Relaxed surfaces of LuBO3 (R-3c)

Miller indices refer to the conventional cell with roughly a = 5.0 Å, c = 52.4 Å. A slab's termination, or an adsorbate's site, needn't be the most stable one. Unless it was free, the lattice is the bulk crystal's, which may come from another functional.

A (10-14) slab (18 B, 18 Lu and 54 O atoms), relaxed in r2SCAN with the first 42 atoms held:
90
Lattice="5.02 0 0 0 18.3524 0 0 0 29.7466" pbc="T T F"
O 1.82 2.219 11.882
O 3.2 11.395 11.882
O 1.19 5.306 12.245
O 3.83 14.482 12.245
B 2.51 5.428 12.609
B 2.51 14.604 12.609
B 0 8.805 13.012
B 0 17.982 13.012
O 1.32 8.927 13.376
O 3.7 18.104 13.376
O 4.33 2.838 13.74
O 0.69 12.014 13.74
Lu 2.51 1.556 13.898
O 2.838 5.849 13.877
O 4.027 9.107 13.915
Lu 2.51 10.732 13.898
O 2.182 15.025 13.877
O 0.993 18.283 13.915
B 0 3.215 14.873
O 1.379 3.215 14.873
Lu 2.51 7.803 14.873
B 0 12.391 14.873
O 3.641 12.391 14.873
Lu 2.51 16.979 14.873
Lu 2.51 4.874 15.848
O 0.993 6.5 15.832
Lu 2.51 14.05 15.848
O 4.027 15.676 15.832
O 2.838 0.581 15.87
O 2.182 9.757 15.87
O 4.33 3.592 16.007
O 0.69 12.768 16.007
O 3.7 6.679 16.37
O 1.32 15.855 16.37
B 0 6.801 16.734
B 0 15.977 16.734
B 2.51 1.002 17.137
B 2.51 10.179 17.137
O 1.19 1.124 17.501
O 3.83 10.3 17.501
O 1.82 4.211 17.865
O 3.2 13.387 17.865
O 1.544 8.981 9.023
O 3.476 18.157 9.023
B 2.247 7.864 9.349
B 2.773 17.04 9.349
O 3.662 7.903 9.353
O 1.358 17.079 9.353
O 1.607 2.245 9.583
O 3.413 11.421 9.583
Lu 0.22 0.586 9.764
O 1.631 6.721 9.789
Lu 4.8 9.763 9.764
O 3.389 15.897 9.789
B 2.46 2.218 10.616
O 3.848 2.185 10.63
O 1.172 11.361 10.63
B 2.56 11.394 10.616
Lu 4.803 6.652 10.709
Lu 0.217 15.828 10.709
O 3.542 5.115 11.718
O 4.734 8.528 11.694
O 1.478 14.291 11.718
O 0.286 17.704 11.694
Lu 0.043 3.507 11.824
Lu 4.977 12.683 11.824
Lu 0.043 2.923 17.923
Lu 4.977 12.099 17.923
O 3.542 1.315 18.028
O 1.478 10.491 18.028
O 0.286 7.078 18.052
O 4.734 16.255 18.052
Lu 0.217 8.955 19.037
Lu 4.803 18.131 19.037
B 2.46 4.212 19.131
O 3.848 4.245 19.116
O 1.172 13.422 19.116
B 2.56 13.388 19.131
Lu 0.22 5.844 19.982
O 3.389 8.886 19.958
Lu 4.8 15.02 19.982
O 1.631 18.062 19.958
O 1.607 4.185 20.164
O 3.413 13.361 20.164
O 1.358 7.703 20.394
B 2.773 7.742 20.397
B 2.247 16.918 20.397
O 3.662 16.879 20.394
O 3.476 6.625 20.723
O 1.544 15.802 20.723

A (11-20) slab (30 B, 30 Lu and 90 O atoms), relaxed in r2SCAN with the first 48 atoms held:
150
Lattice="8.6949 0 0 2.8983 17.4129 0 0 0 28.0388" pbc="T T F"
O 2.785 1.539 11.837
O 3.012 7.167 11.837
O 3.153 13.06 12.199
O 5.542 13.06 12.199
O 0.498 1.539 12.502
O 5.299 7.167 12.502
O 8.695 13.06 12.64
O 5.413 1.539 12.699
O 9.079 7.167 12.699
O 6.862 10.246 12.83
O 10.528 15.873 12.83
O 7.246 4.353 12.889
O 1.947 10.246 13.027
O 6.748 15.873 13.027
O 1.704 4.353 13.33
O 4.093 4.353 13.33
O 4.234 10.246 13.692
O 4.461 15.873 13.692
Lu 0 0 14.019
B 5.797 1.539 14.019
Lu 8.695 3.087 14.019
B 2.898 4.353 14.019
Lu 5.797 5.619 14.019
B 8.695 7.168 14.019
Lu 5.797 8.706 14.019
B 2.898 10.245 14.019
Lu 5.797 11.794 14.019
B 8.695 13.06 14.019
Lu 2.898 14.326 14.019
B 5.797 15.874 14.019
O 7.132 1.539 14.347
O 7.359 7.167 14.347
O 7.5 13.06 14.709
O 9.889 13.06 14.709
O 4.845 1.539 15.012
O 9.646 7.167 15.012
O 4.347 13.06 15.15
O 1.065 1.539 15.209
O 4.731 7.167 15.209
O 2.514 10.246 15.34
O 6.181 15.873 15.34
O 2.898 4.353 15.399
O 6.294 10.246 15.537
O 11.096 15.873 15.537
O 6.051 4.353 15.84
O 8.44 4.353 15.84
O 8.581 10.246 16.202
O 8.808 15.873 16.202
O 9.397 14.105 8.013
O 5.508 14.293 8.137
O 3.93 5.021 8.239
O 1.77 3.977 8.322
O 3.216 12.101 8.417
O 6.316 3.38 8.624
O 8.012 5.535 8.604
O 4.534 10.243 8.551
O 4.16 16.098 8.554
O 7.3 1.325 8.817
Lu 2.728 14.149 8.82
Lu 8.596 3.437 8.932
B 2.888 4.469 8.88
O 7.228 7.677 8.904
Lu 5.653 12.38 8.907
B 5.358 15.428 8.888
Lu 5.781 5.472 8.99
B 3.345 10.869 8.995
B 6.176 2.102 9.11
B 8.27 6.779 9.138
B 8.903 13.54 9.121
Lu 0.092 0.071 9.519
O 7.606 13.18 9.525
Lu 5.725 8.908 9.581
O 5.165 1.686 9.961
O 9.336 7.074 9.973
O 6.141 15.849 9.986
O 2.587 10.364 10.052
O 9.868 13.313 10.12
O 1.052 1.791 10.213
O 4.748 7.162 10.206
O 4.38 13.429 10.243
O 2.962 4.412 10.359
O 6.38 10.676 10.526
O 10.996 15.803 10.503
O 8.44 4.262 10.912
O 6.007 4.588 10.953
O 8.613 10.241 11.193
O 8.75 15.898 11.22
Lu 4.335 0.02 11.371
Lu 10.115 8.684 11.412
Lu 7.244 14.303 11.422
B 1.461 1.659 11.523
Lu 4.349 3.157 11.475
B 7.231 4.405 11.542
Lu 1.473 5.561 11.47
B 4.337 7.13 11.523
B 7.298 10.418 11.533
Lu 10.189 11.81 11.521
B 10.083 15.826 11.531
B 4.346 13.184 11.56
B 1.501 1.711 16.505
Lu 4.392 3.103 16.518
B 7.244 4.478 16.479
B 4.287 7.12 16.507
B 7.257 10.365 16.516
B 4.333 13.112 16.496
B 10.133 15.837 16.516
Lu 1.447 5.597 16.616
Lu 10.146 11.864 16.564
Lu 7.27 14.268 16.569
Lu 7.217 17.391 16.627
Lu 10.131 8.726 16.668
O 2.816 1.534 16.846
O 2.953 7.192 16.818
O 5.542 12.968 17.127
O 3.109 13.295 17.086
O 0.584 1.97 17.513
O 5.2 7.096 17.535
O 8.759 13.119 17.679
O 7.278 4.723 17.796
O 6.849 10.498 17.826
O 10.545 15.869 17.833
O 4.071 4.607 17.918
O 5.485 1.657 17.987
O 9.039 7.143 18.053
O 2.267 10.393 18.077
O 6.438 15.781 18.065
Lu 8.624 0.202 18.458
O 1.809 4.473 18.514
Lu 5.888 8.777 18.52
B 3.107 4.834 18.918
B 3.278 10.809 18.929
B 5.371 15.486 18.901
B 6.243 2.163 19.044
Lu 2.883 14.178 19.049
Lu 8.551 3.673 19.132
Lu 5.697 12.143 19.106
O 4.33 16.383 19.135
Lu 5.626 5.442 19.219
B 8.256 6.721 19.151
O 4.402 10.031 19.222
B 8.685 13.176 19.159
O 3.417 12.086 19.415
O 5.114 14.242 19.435
O 7.433 1.537 19.488
O 7.059 7.391 19.484
O 6.115 3.394 19.622
O 7.567 12.684 19.717
O 9.727 13.727 19.799
O 8.406 5.587 19.901
O 3.6 5.398 20.025

A (1 0 -1 10) slab (24 B, 24 Lu and 72 O atoms), relaxed in r2SCAN:
120
Lattice="5.02 0 0 0 22.6542 0 0 0 28.6065" pbc="T T F"
O 4.401 6.978 7.995
O 2.047 16.055 7.986
O 3.92 18.416 8.806
O 3.813 4.128 8.896
O 1.207 4.554 8.98
B 2.538 15.269 8.976
O 1.507 21.87 9.034
O 3.918 21.97 9.047
B 0.083 3.824 9.123
Lu 2.797 6.219 9.102
B 0.005 7.466 9.074
O 1.348 7.852 9.133
O 4.525 10.159 9.054
Lu 0.339 16.63 9.066
O 3.888 15.004 9.157
O 1.555 18.549 9.458
Lu 0.101 20.135 9.476
B 2.687 22.342 9.478
B 2.883 18.786 9.621
O 0.329 2.558 9.749
Lu 1.487 10.016 9.693
B 4.082 11.229 9.78
O 2.802 11.63 9.783
O 1.609 14.898 9.949
Lu 0.207 0.544 10.27
Lu 2.412 3.248 10.313
O 4.279 7.432 10.285
O 2.655 0.712 10.491
O 0.04 11.833 10.625
O 3.285 19.643 10.664
Lu 4.905 14.117 10.905
O 2.704 5.132 11.157
O 4.884 16.501 11.314
O 0.477 21.175 11.388
O 1.459 9.271 11.756
B 2.335 5.842 12.274
Lu 4.78 7.917 12.305
B 5.009 17.43 12.286
O 4.799 1.275 12.352
O 1.806 2.48 12.428
O 3.445 13.29 12.38
O 1.01 6.051 12.542
O 3.648 9.788 12.61
O 1.213 18 12.649
B 2.282 9.901 12.683
O 1.092 13.5 12.703
Lu 2.648 19.585 12.71
B 0.298 21.371 12.706
B 0.477 2.412 12.826
Lu 4.858 11.698 12.877
B 2.378 13.85 13.025
O 3.924 17.896 13.025
O 3.305 6.378 13.075
Lu 2.848 0.724 13.156
O 4.116 21.325 13.373
O 1.435 21.579 13.481
O 1.68 10.675 13.637
O 4.893 3.265 13.674
O 2.616 14.784 14.025
Lu 4.899 5.552 14.321
Lu 2.389 16.899 14.285
O 0.106 7.667 14.581
O 2.383 19.186 14.932
O 4.19 11.776 14.97
O 3.945 0.872 15.126
O 1.606 1.126 15.234
O 0.795 16.073 15.532
Lu 0.338 21.727 15.45
O 1.414 4.555 15.582
B 4.888 8.601 15.582
Lu 2.348 10.753 15.729
B 2.987 20.039 15.78
B 2.808 1.08 15.9
Lu 0.138 2.866 15.897
O 3.602 8.951 15.903
B 4.792 12.55 15.924
O 3.723 4.451 15.958
O 1.138 12.663 15.997
O 3.52 16.4 16.065
O 0.935 9.161 16.227
O 4.316 19.971 16.178
B 2.499 5.021 16.32
Lu 2.27 14.534 16.302
B 4.845 16.609 16.332
O 2.289 21.176 16.254
O 3.969 13.18 16.85
O 2.987 1.276 17.218
O 2.374 5.95 17.292
O 0.194 17.319 17.45
Lu 2.395 8.334 17.701
O 0.775 2.808 17.942
O 2.55 10.618 17.981
O 0.145 21.739 18.116
O 1.769 15.019 18.321
Lu 4.922 19.203 18.294
Lu 2.717 21.907 18.336
O 4.119 7.553 18.657
O 0.292 10.821 18.823
B 1.572 11.222 18.827
Lu 3.997 12.435 18.914
O 2.839 19.893 18.857
B 0.373 3.665 18.985
B 0.177 0.109 19.128
Lu 2.611 2.316 19.131
O 4.065 3.902 19.149
O 1.378 7.447 19.45
Lu 2.849 5.821 19.54
O 3.858 14.599 19.473
B 2.515 14.985 19.533
Lu 0.287 16.232 19.504
B 2.593 18.627 19.484
O 1.408 0.481 19.56
O 4.017 0.581 19.573
B 0.028 7.182 19.631
O 2.015 12.292 19.553
O 3.717 17.897 19.627
O 1.303 18.323 19.71
O 1.41 4.035 19.801
O 4.557 6.396 20.621
O 1.891 15.473 20.611
